Relaxed structures: amorphous Si48.5Al40.5La11 oxide

A learned potential made each cell by melting and quenching, and set its density. DFT then relaxed only the atoms.

A cell of the glass (Al11La3O49Si14), relaxed in r2SCAN:
77
Lattice="10.2378 0 0 0 10.2378 0 0 0 10.2378" pbc="T T T"
O 8.829 1.069 0.219
Al 5.756 5.293 0.282
Al 0.232 7.987 0.262
O 9.867 6.412 0.595
O 4.36 6.393 0.72
O 2.057 0.583 0.778
O 7.337 5.93 0.785
O 4.879 1.356 0.886
O 1.001 3.193 0.869
O 5.455 3.855 1.163
O 3.398 8.65 1.279
Si 8.212 0.771 1.676
Si 8.712 5.973 1.674
O 0.74 8.763 1.707
Si 2.155 9.651 1.826
Si 5.643 2.446 1.909
O 7.182 1.968 1.973
O 7.632 9.539 1.972
Si 0.525 3.939 2.185
O 9.242 4.547 2.232
Al 4.227 7.363 2.281
O 1.572 5.153 2.437
O 8.64 7.125 2.82
O 9.374 0.865 2.887
O 5.732 7.521 2.933
Al 7.244 8.225 3.055
O 2.927 7.135 3.386
O 2.12 9.897 3.406
O 5.183 2.45 3.473
O 0.596 2.978 3.509
Si 2.132 5.827 3.781
La 0.196 8.889 4.036
Si 9.753 1.918 4.088
O 3.143 4.8 4.534
O 8.486 2.66 4.725
O 0.904 6.265 4.77
O 7.449 8.513 4.814
O 0.235 0.938 5.176
Al 5.377 2.46 5.188
O 3.728 2.602 5.892
Si 3.105 4.107 5.98
O 6.261 1.285 6.124
Si 6.726 7.97 6.141
Al 8.09 3.504 6.154
O 6.285 3.906 6.17
Al 0.464 5.388 6.247
O 6.171 6.444 6.257
O 1.569 3.979 6.475
O 9.064 4.871 6.493
O 5.459 8.897 6.626
La 1.747 1.286 6.864
O 4.021 4.979 6.997
Si 5.621 5.17 7.099
O 2.728 9.107 7.073
O 7.967 7.91 7.239
O 0.071 9.306 7.241
O 0.665 6.592 7.471
Si 6.938 1.344 7.568
O 8.207 2.402 7.586
Si 4.258 8.916 7.707
Al 1.362 8.132 7.763
O 7.766 0.025 8.001
Si 8.848 9.087 7.97
O 4.225 7.548 8.53
O 5.929 1.861 8.729
O 6.083 5.209 8.667
O 0.601 1.809 8.753
La 8.639 5.841 8.761
O 4.41 10.084 8.834
O 3.241 2.147 9.138
Al 9.202 2.305 9.266
O 9.219 8.481 9.402
Si 4.598 1.335 9.522
O 1.728 7.945 9.515
O 8.975 3.95 9.568
Al 3.406 7.588 10.041
Al 1.75 2.011 10.121

A cell of the glass (Al12La4O52Si14), relaxed in r2SCAN:
82
Lattice="10.4703 0 0 0 10.4703 0 0 0 10.4703" pbc="T T T"
O 3.309 4.449 0.382
Al 7.759 7.949 0.556
O 6.014 8.252 0.682
Al 4.514 9.064 0.719
O 4.891 2.267 0.839
Al 3.217 2.724 0.793
O 3.445 7.642 0.933
O 7.538 2.592 1.043
La 5.028 5.788 1.152
Si 1.807 7.843 1.191
La 8.991 0.925 1.269
O 1.714 9.456 1.436
Si 6.145 2.471 1.787
O 8.166 7.769 2.246
O 2.545 1.863 2.252
O 4.276 9.972 2.346
Al 2.516 0.087 2.51
O 1.365 6.972 2.48
O 1.41 4.31 2.597
O 5.819 3.831 2.703
O 6.315 1.174 2.804
O 10.426 1.694 2.992
Al 1.334 2.761 3.315
Si 0.853 5.645 3.315
O 9.722 5.555 3.445
Si 5.476 10.408 3.441
Si 8.09 8.67 3.541
O 9.115 9.93 3.499
O 6.555 9.244 3.693
O 1.713 10.346 4.052
Al 10.46 0.369 4.152
O 4.736 5.597 4.152
Si 5.797 4.306 4.303
O 7.217 4.915 4.693
Al 8.615 5.902 4.681
O 4.689 0.361 4.792
O 1.426 5.704 4.823
O 8.507 7.726 4.822
O 1.425 2.829 5.085
O 5.276 3.11 5.227
Si 4.443 6.496 5.519
O 3.237 7.612 5.48
O 5.799 7.396 5.69
O 10.378 0.916 5.799
O 0.581 8.304 5.913
Al 5.391 1.547 5.951
Al 1.67 6.894 5.996
La 2.452 9.897 6.219
O 7.037 1.11 6.299
Si 0.401 2.396 6.26
O 9.217 6.061 6.42
Al 9.386 7.955 6.499
O 9.704 3.491 6.63
O 4.229 5.472 6.72
O 7.609 9.042 6.837
Si 6.234 8.122 7.043
Si 7.642 0.184 7.447
O 4.392 1.08 7.422
Si 9.274 4.789 7.521
O 4.987 9.065 7.523
O 1.248 2.249 7.676
O 1.847 6.501 7.714
O 9.104 0.297 7.982
O 6.714 7.073 8.123
O 7.779 4.662 8.155
O 9.876 8.085 8.236
O 1.395 10.201 8.393
La 3.19 4.538 8.457
Si 5.008 10.441 8.484
O 6.591 0.23 8.716
O 10.29 5.189 8.69
Al 0.507 6.803 8.831
Si 1.331 1.257 9.022
Si 6.906 5.732 9.023
Al 9.98 9.724 9.098
O 5.439 5.159 9.404
O 2.483 2.064 9.81
O 4.234 10.121 9.836
O 0.065 0.948 10.005
O 7.59 6.278 10.388
O 1.005 7.398 10.357
O 8.829 9.268 10.446

A cell of the glass (Al13La3O52Si14), relaxed in r2SCAN:
82
Lattice="10.4147 0 0 0 10.4147 0 0 0 10.4147" pbc="T T T"
La 9.583 1.47 0.21
O 8.687 8.152 0.338
O 1.532 1.616 0.36
O 0.571 6.902 0.368
O 5.594 8.758 0.607
Al 7.272 9.328 0.588
O 7.086 5.412 0.744
O 2.724 4.952 0.887
O 7.314 2.871 1.094
Si 3.998 8.603 1.188
Si 10.015 7.71 1.342
O 3.458 10.104 1.35
Al 2.56 1.118 1.709
O 0.263 9.057 1.942
O 7.99 10.315 1.86
Si 3.399 4.231 2.137
O 3.425 2.566 2.237
O 9.48 2.667 2.436
O 4.928 4.673 2.418
Al 6.4 5.559 2.353
O 3.64 7.73 2.488
Si 7.871 2.958 2.643
O 9.428 6.803 2.563
O 1.395 0.805 3.053
O 6.442 7.158 3.053
Si 8.003 0.227 3.447
O 7.57 4.392 3.362
O 2.554 4.533 3.511
O 7.303 1.726 3.566
Al 0.154 1.91 3.64
Al 0.568 9.602 3.613
O 9.537 0.471 3.974
Al 2.774 7.394 3.958
O 1.188 6.553 4.069
Si 9.892 6.893 4.162
O 7.243 9.465 4.243
Si 6.941 7.876 4.397
O 2.246 9.09 4.479
O 10.05 8.443 4.561
O 0.886 2.994 4.699
Al 1.138 4.795 4.666
O 9.776 5.277 4.828
O 8.168 6.892 4.897
La 3.393 2.896 4.984
O 3.783 6.471 5.015
Al 7.941 5.078 5.144
O 6.09 5.036 5.361
O 5.906 7.742 5.658
Si 5.126 6.293 5.802
O 3.484 0.664 5.948
Si 2.494 9.742 5.989
O 2.116 4.665 6.189
O 0.963 10.232 6.378
O 5.021 2.792 6.833
O 7.867 4.323 6.909
O 3.153 8.672 6.961
O 8.72 0.169 7.252
Al 4.558 1.16 7.406
Al 5.949 4.229 7.391
O 5.088 5.901 7.404
O 5.976 0.102 7.588
Si 10.295 10.142 7.596
O 0.029 4.229 7.673
Si 1.668 4.454 7.748
Si 8.981 4.615 8.136
Si 7.429 10.107 8.142
O 2.255 3.034 8.224
O 10.173 8.714 8.306
La 4.702 8.185 8.434
O 7.351 8.486 8.392
O 8.775 6.117 8.562
O 3.527 0.676 8.71
O 0.414 0.859 8.655
O 2.057 5.696 8.683
Al 8.9 7.747 8.972
Al 2.071 1.539 9.076
O 6.14 3.911 9.125
O 8.643 3.702 9.51
O 7.674 0.168 9.714
Si 7.186 4.059 10.315
Al 2.15 6.282 10.326
O 3.342 7.705 10.338

A cell of the glass (Al11La3O49Si14), relaxed in r2SCAN:
77
Lattice="10.2378 0 0 0 10.2378 0 0 0 10.2378" pbc="T T T"
O 4.064 2.399 0.099
O 1.311 4.183 0.06
Al 2.421 2.85 0.485
Si 5.7 5.302 0.536
O 6.354 6.785 0.509
O 6.992 4.297 0.744
O 7.463 9.155 0.748
O 2.244 8.877 1.005
O 0.455 6.308 1.431
O 8.053 2.16 1.555
Si 7.063 7.81 1.553
O 4.819 5.16 1.938
Si 7.635 3.616 2.101
La 6.198 0.621 2.213
O 2.252 2.696 2.193
O 8.25 7.16 2.398
O 8.909 4.407 2.62
O 5.927 8.346 2.615
Al 9.504 6.017 2.697
La 1.563 8.452 2.873
O 4.141 0.973 3.083
Si 2.684 1.571 3.237
O 6.427 3.536 3.214
O 1.494 0.484 3.408
Si 5.227 4.637 3.422
O 7.458 0.152 4.012
O 4.041 3.956 4.233
O 0.114 6.494 4.196
Al 5.515 7.762 4.184
O 5.738 5.933 4.305
O 3.755 8.037 4.337
O 9.73 1.303 4.945
O 2.47 2.098 4.926
O 1.602 4.506 4.973
Si 8.306 0.651 5.269
Al 1.111 0.803 5.273
Si 2.914 3.657 5.361
Si 0.904 5.864 5.474
O 1.73 9.367 5.485
O 6.617 7.804 5.585
Si 2.873 8.272 5.711
O 2.06 6.885 5.982
Al 6.349 6.073 6.105
O 7.388 1.613 6.188
O 8.756 9.599 6.3
O 6.134 4.378 6.474
O 10.217 5.464 6.738
O 3.93 8.713 6.82
O 3.386 3.925 6.858
Al 7.732 8.235 7.006
Al 6.963 2.964 7.085
O 0.899 1.014 7.183
O 7.875 6.352 7.165
O 5.028 6.426 7.312
O 8.378 3.785 7.847
Al 4.788 4.52 7.767
Si 8.998 5.308 7.775
Al 9.773 9.904 7.901
Si 4.825 7.956 7.953
O 6.302 8.692 8.075
O 5.536 2.713 8.153
O 3.53 0.892 8.299
Si 1.923 0.756 8.462
O 8.725 8.578 8.49
O 1.329 9.459 8.695
O 8.724 0.763 8.917
Si 4.794 1.613 9.133
O 9.544 5.43 9.321
O 1.618 6.702 9.333
O 4.014 8.07 9.296
Al 7.383 9.707 9.302
O 4.875 4.965 9.468
O 5.956 0.623 9.67
O 1.436 1.701 9.703
Al 2.325 8.239 9.652
La 9.38 2.69 9.89
Si 0.738 5.708 10.179

A cell of the glass (Al11La3O49Si14), relaxed in r2SCAN:
77
Lattice="10.2378 0 0 0 10.2378 0 0 0 10.2378" pbc="T T T"
O 7.86 1.928 0.208
O 7.145 5.081 0.316
O 1.624 0.97 0.544
O 1.313 3.797 1.11
O 1.878 7.774 1.23
Si 3.402 8.415 1.423
Al 1.08 2.102 1.683
Si 8.13 1.895 1.752
Al 7.26 4.998 2.032
O 4.214 7.197 2.087
O 9.649 2.024 2.155
O 3.564 9.719 2.284
O 7.344 0.641 2.418
La 1.028 5.754 2.491
O 7.33 3.215 2.644
O 8.734 5.654 2.809
O 7.677 8.235 2.777
O 5.949 5.593 2.98
O 2.096 1.977 3.12
O 3.301 5.049 3.298
Si 4.499 6.201 3.337
Al 2.607 0.326 3.407
Si 7.506 9.664 3.443
Al 8.265 7.006 3.83
O 1.211 9.612 3.776
O 0.867 4.226 4.342
Si 7.232 3.059 4.355
O 8.795 9.947 4.396
O 9.903 7.569 4.529
O 6.199 9.595 4.46
O 6.136 1.915 4.632
O 3.791 0.825 4.656
Si 0.001 9.26 4.73
O 8.78 2.854 4.778
La 3.039 3.306 4.808
O 4.313 6.91 4.779
Si 5.322 0.577 5.054
O 6.693 4.271 5.221
Si 9.975 3.767 5.375
O 7.432 6.905 5.375
O 9.359 5.169 6.041
Al 7.554 5.371 6.213
O 1.697 6.766 6.247
Al 0.006 6.864 6.238
Al 3.417 6.727 6.282
O 0.303 9.523 6.258
O 0.461 2.898 6.544
O 5.317 0.309 6.653
O 3.702 5.002 6.732
La 6.872 8.313 7.193
O 4.122 2.618 7.317
O 9.241 7.664 7.429
O 4.369 7.831 7.41
O 8.335 2.268 7.719
O 7.105 5.649 7.845
Si 4.541 1.113 7.911
Si 9.919 2.359 7.915
Al 9.844 9.352 7.881
Si 3.834 4.078 8.052
O 3.175 0.429 8.322
O 0.31 0.913 8.304
O 8.145 9.872 8.358
O 5.745 1.18 8.941
Al 7.486 1.239 8.895
O 2.484 3.964 8.936
O 5.071 4.446 9.019
Si 4.207 7.563 9.02
O 10.217 3.455 9.069
O 2.93 6.623 9.118
O 0.941 8.858 9.051
Al 1.715 0.277 9.248
Si 6.314 5.465 9.251
O 5.694 6.992 9.414
Si 1.143 4.283 9.793
Al 1.474 7.347 9.771
O 0.649 5.821 10.053
O 3.946 8.728 10.132

A cell of the glass (Al11La3O49Si14), relaxed in r2SCAN:
77
Lattice="10.2378 0 0 0 10.2378 0 0 0 10.2378" pbc="T T T"
O 9.647 9.453 0.234
O 5.376 7.57 0.803
Si 0.923 9.794 0.8
Si 8.158 9.741 0.989
O 0.942 1.112 1.148
O 7.877 1.064 1.276
Si 4.183 3.438 1.337
O 0.147 6.379 1.274
O 5.427 2.414 1.409
Si 9.458 4.986 1.363
O 0.181 3.679 1.501
O 2.767 6.783 1.736
O 2.715 2.887 1.753
Si 1.182 2.484 2.02
O 1.072 8.729 2.025
Al 4.233 7.653 2.063
Si 1.282 7.12 2.21
O 8.009 8.821 2.292
Al 6.71 1.766 2.426
O 4.591 4.592 2.407
O 8.3 5.166 2.426
O 4.017 9.279 2.575
O 6.027 0.492 3.454
O 0.884 2.144 3.547
O 5.067 6.866 3.476
O 7.516 2.809 3.637
O 1.047 6.456 3.695
Si 4.482 0.032 3.754
Si 4.685 5.321 3.801
O 3.446 1.198 4.043
Al 7.752 4.77 4.001
La 6.965 8.33 4.201
Al 1.794 1.043 4.528
O 3.299 5.164 4.635
O 5.911 4.645 4.687
O 8.067 6.447 4.867
Si 1.964 6.015 4.978
O 1.275 9.721 4.967
O 8.988 4.21 5.138
O 4.727 9.348 5.103
Al 8.382 2.565 5.169
O 9.433 1.318 5.7
O 2.411 7.4 5.654
Al 9.413 5.868 5.91
O 0.985 5.179 5.972
Al 3.875 8.238 6.124
Al 5.748 3.652 6.202
O 1.777 1.795 6.28
O 5.233 7.166 6.375
Al 1.057 8.815 6.405
O 4.357 2.681 6.463
O 7.18 2.701 6.493
O 10.064 7.509 6.692
Si 0.225 1.339 6.924
Si 3.046 2.308 7.263
O 2.805 9.007 7.374
O 6.042 4.838 7.518
Al 0.718 4.377 7.637
O 9.229 5.166 7.579
O 0.387 10.123 7.564
Si 5.384 6.323 7.743
O 10.143 2.687 7.848
O 2.426 3.677 7.889
O 3.232 1.163 8.406
O 3.922 6.227 8.377
La 7.895 3.515 8.624
O 6.409 7.208 8.679
Si 3.177 9.806 8.753
O 1.247 5.52 8.946
La 9.663 7.041 9.032
Al 2.949 4.988 9.078
O 4.673 9.292 9.134
Si 5.86 8.341 9.757
O 2.064 9.456 9.901
O 7.198 9.223 9.993
O 3.989 4.115 10.133
O 8.762 5.019 10.13
